Relaxed point defects in Po2SO7 (Pmn21)

Each is one defect in a periodic cell, named by the atoms that it adds and removes. Nearby atoms may have rearranged, and its site needn't be the most stable one. Unless it was free, the lattice is the bulk crystal's, which may come from another functional.

Bi in place of one Po atom (BiO56Po15S8, charge -1), relaxed in r2SCAN+rVV10:
80
Lattice="0 -7.1041 -8.5646 0 7.1041 -8.5646 9.0304 -7.1041 0" pbc="T T T"
Po 7.235 -5.784 -16.713
S 4.504 -3.716 -16.589
O 3.277 -3.526 -15.788
O 5.724 -3.531 -15.784
O 7.021 -6.423 -14.597
Po 2.655 -1.31 -14.637
O 1.22 -3.586 -13.656
O 7.795 -3.558 -13.619
O 4.526 -2.664 -13.361
O 4.533 -5.067 -12.875
O 9.02 -6.616 -12.672
O 6.496 -7.76 -12.457
Po 1.838 1.286 -12.463
Po 7.2 -5.779 -12.417
O 2.496 -0.699 -12.446
S 4.528 -3.708 -12.306
O 3.304 -3.533 -11.5
O 5.753 -3.525 -11.5
O 9.021 -11.549 -11.224
O 9.017 -4.457 -11.228
O 8.961 -9.13 -10.809
O 9.024 -2.052 -10.751
O 4.518 -0.503 -10.553
O 4.494 -7.596 -10.503
O 1.984 -6.469 -10.376
Po 6.327 -8.419 -10.284
O 7.017 -6.432 -10.32
Po 2.681 -1.316 -10.314
Po 6.347 -1.318 -10.269
O 2.004 0.661 -10.321
S 8.998 -10.47 -10.198
S 9.021 -3.407 -10.177
O 7.781 -10.66 -9.384
O 7.796 -3.586 -9.37
O 1.198 -3.489 -9.398
O 1.215 3.513 -9.374
O 4.513 -9.773 -9.083
O 4.573 -2.637 -9.095
O 4.628 -5.031 -8.605
O 4.486 2.036 -8.6
O 9.003 -13.71 -8.397
O 0.008 0.477 -8.397
O 2.509 -7.826 -8.177
O 6.52 -7.776 -8.185
Bi 1.859 -5.653 -8.151
O 2.529 -0.678 -8.195
O 6.496 -0.668 -8.183
Po 1.842 1.296 -8.154
Po 7.215 -5.792 -8.136
S 4.597 -3.679 -8.034
O 3.374 -3.501 -7.234
O 5.817 -3.479 -7.226
O 8.982 -11.509 -6.946
O 9.027 -4.46 -6.945
O 9.021 -2.055 -6.473
O 9.016 -9.117 -6.425
O 4.508 -7.604 -6.255
O 4.516 -0.494 -6.241
O 1.996 0.652 -6.063
Po 6.333 -8.426 -5.993
O 2.013 -6.446 -5.988
O 7.017 -6.438 -6.044
Po 2.687 -1.326 -5.999
Po 6.353 -1.303 -6.001
S 9.01 -10.484 -5.876
S 9.028 -3.409 -5.89
O 1.218 -3.588 -5.097
O 7.8 -3.589 -5.089
O 4.521 -2.662 -4.801
O 4.532 -5.065 -4.324
O 9.028 -6.617 -4.107
O 6.518 -7.776 -3.91
Po 7.202 -5.787 -3.856
O 2.519 -0.691 -3.938
Po 1.843 1.279 -3.851
S 4.518 -3.71 -3.744
O 3.295 -3.539 -2.945
O 5.746 -3.525 -2.942
O 7.002 -6.428 -1.775
Po 2.662 -1.322 -1.645

Bi in place of one Po atom (BiO56Po15S8, charge +1), loosely relaxed in r2SCAN+rVV10:
80
Lattice="0 -7.1041 -8.5646 0 7.1041 -8.5646 9.0304 -7.1041 0" pbc="T T T"
Po 7.136 -5.827 -16.715
S 4.515 -3.678 -16.594
O 3.294 -3.468 -15.791
O 5.747 -3.514 -15.8
O 7.042 -6.493 -14.611
Po 2.731 -1.272 -14.601
O 7.811 -3.645 -13.726
O 1.218 -3.549 -13.667
O 4.533 -2.62 -13.391
O 4.483 -5.027 -12.899
O 0.043 0.512 -12.693
O 6.573 -7.815 -12.481
O 2.546 -0.591 -12.503
Po 7.234 -5.805 -12.435
Po 1.853 1.387 -12.4
S 4.507 -3.67 -12.332
O 3.277 -3.454 -11.542
O 5.731 -3.508 -11.521
O 0.038 -4.459 -11.194
O 0.003 2.665 -11.242
O 8.999 -2.035 -10.75
O 0.127 -2.098 -10.58
O 4.552 -7.594 -10.532
O 4.545 -0.518 -10.537
Po 6.364 -8.439 -10.273
O 7.057 -6.458 -10.341
O 2.03 -6.395 -10.301
Po 2.702 -1.273 -10.293
Po 6.38 -1.338 -10.318
O 2.049 0.728 -10.337
S 9.029 -3.392 -10.18
S 0.048 -3.476 -10.09
O 7.813 -3.604 -9.368
O 1.238 3.548 -9.395
O 7.852 -10.759 -9.304
O 1.292 -3.732 -9.278
O 4.531 -9.744 -9.094
O 4.38 -2.741 -9.067
O 4.488 2.063 -8.593
O 3.917 -5.1 -8.543
O 8.966 -13.754 -8.436
O 0.05 0.507 -8.395
O 2.527 -7.784 -8.199
O 6.574 -7.799 -8.191
Bi 1.786 -5.771 -8.197
O 6.493 -0.707 -8.2
O 2.54 -0.612 -8.185
Po 7.257 -5.806 -8.138
Po 1.871 1.378 -8.14
S 4.254 -3.728 -7.98
O 5.537 -3.807 -7.284
O 3.121 -3.391 -7.114
O 0.006 2.668 -6.963
O 0.089 -4.518 -6.941
O 9.024 -9.194 -6.537
O 8.976 -2.031 -6.466
O 4.57 -7.596 -6.296
O 4.528 -0.478 -6.236
O 2.112 -6.317 -6.116
Po 6.388 -8.458 -6.023
O 7.077 -6.462 -6.049
Po 6.335 -1.354 -5.985
Po 2.684 -1.251 -5.974
O 2.044 0.756 -6.037
S 0.03 -3.422 -5.918
S 9.018 -3.387 -5.901
O 7.795 -3.614 -5.099
O 1.225 -3.537 -5.068
O 4.529 -2.646 -4.802
O 4.51 -5.049 -4.3
O 0.031 0.524 -4.117
O 6.56 -7.795 -3.913
Po 7.214 -5.799 -3.886
O 2.54 -0.598 -3.882
Po 1.851 1.387 -3.867
S 4.529 -3.69 -3.739
O 3.302 -3.487 -2.937
O 5.756 -3.512 -2.94
O 7.018 -6.449 -1.771
Po 2.713 -1.301 -1.719

Bi in place of one Po atom (BiO56Po15S8, atomic moments summing to 0.9 μB), loosely relaxed in r2SCAN+rVV10:
80
Lattice="0 -7.1041 -8.5646 0 7.1041 -8.5646 9.0304 -7.1041 0" pbc="T T T"
Po 7.188 -5.796 -16.712
S 4.497 -3.694 -16.593
O 3.273 -3.495 -15.79
O 5.725 -3.516 -15.795
O 7.024 -6.447 -14.606
Po 2.688 -1.292 -14.611
O 1.227 -3.572 -13.665
O 7.8 -3.589 -13.66
O 4.512 -2.647 -13.375
O 4.512 -5.052 -12.891
O 0.005 0.504 -12.684
O 6.527 -7.781 -12.467
O 2.505 -0.655 -12.471
Po 7.203 -5.788 -12.428
Po 1.837 1.334 -12.43
S 4.511 -3.695 -12.319
O 3.284 -3.513 -11.518
O 5.738 -3.514 -11.516
O 0.023 -4.463 -11.209
O 9.02 -4.445 -11.236
O 0.011 -2.057 -10.739
O 9.015 -2.042 -10.743
O 4.518 -7.608 -10.541
O 4.518 -0.506 -10.545
Po 6.344 -8.431 -10.286
O 2.033 -6.419 -10.346
O 7.025 -6.441 -10.331
Po 2.685 -1.312 -10.303
Po 6.347 -1.329 -10.29
O 2.008 0.677 -10.326
S 0.005 -3.41 -10.164
S 9.021 -3.4 -10.176
O 7.815 -10.699 -9.361
O 1.241 -3.567 -9.351
O 7.798 -3.592 -9.371
O 1.22 3.522 -9.379
O 4.511 -9.757 -9.093
O 4.489 -2.678 -9.082
O 4.497 -5.092 -8.618
O 4.478 2.052 -8.594
O 8.989 -13.715 -8.42
O 9.028 -6.609 -8.399
O 2.536 -7.783 -8.184
O 6.525 -7.779 -8.188
Bi 1.827 -5.694 -8.152
O 2.506 -0.666 -8.195
O 6.504 -0.681 -8.191
Po 1.83 1.318 -8.151
Po 7.2 -5.788 -8.142
S 4.49 -3.737 -8.04
O 3.249 -3.58 -7.241
O 5.704 -3.548 -7.223
O 0.003 -4.436 -6.951
O 9.023 -4.455 -6.948
O 9.028 -9.139 -6.456
O 9.011 -2.048 -6.476
O 4.527 -7.595 -6.256
O 4.516 -0.499 -6.256
O 2.003 0.664 -6.055
Po 6.346 -8.434 -6.007
O 2.042 -6.391 -6.027
O 7.03 -6.444 -6.046
Po 2.687 -1.318 -5.999
Po 6.343 -1.33 -6.004
S 9.029 -10.497 -5.89
S 9.027 -3.401 -5.895
O 1.224 -3.58 -5.089
O 7.805 -3.59 -5.086
O 4.512 -2.658 -4.81
O 4.513 -5.058 -4.304
O 0.004 0.499 -4.105
O 6.526 -7.779 -3.911
Po 7.202 -5.79 -3.867
O 2.51 -0.67 -3.919
Po 1.843 1.318 -3.87
S 4.513 -3.697 -3.742
O 3.289 -3.507 -2.94
O 5.742 -3.51 -2.945
O 6.999 -6.437 -1.772
Po 2.688 -1.308 -1.672
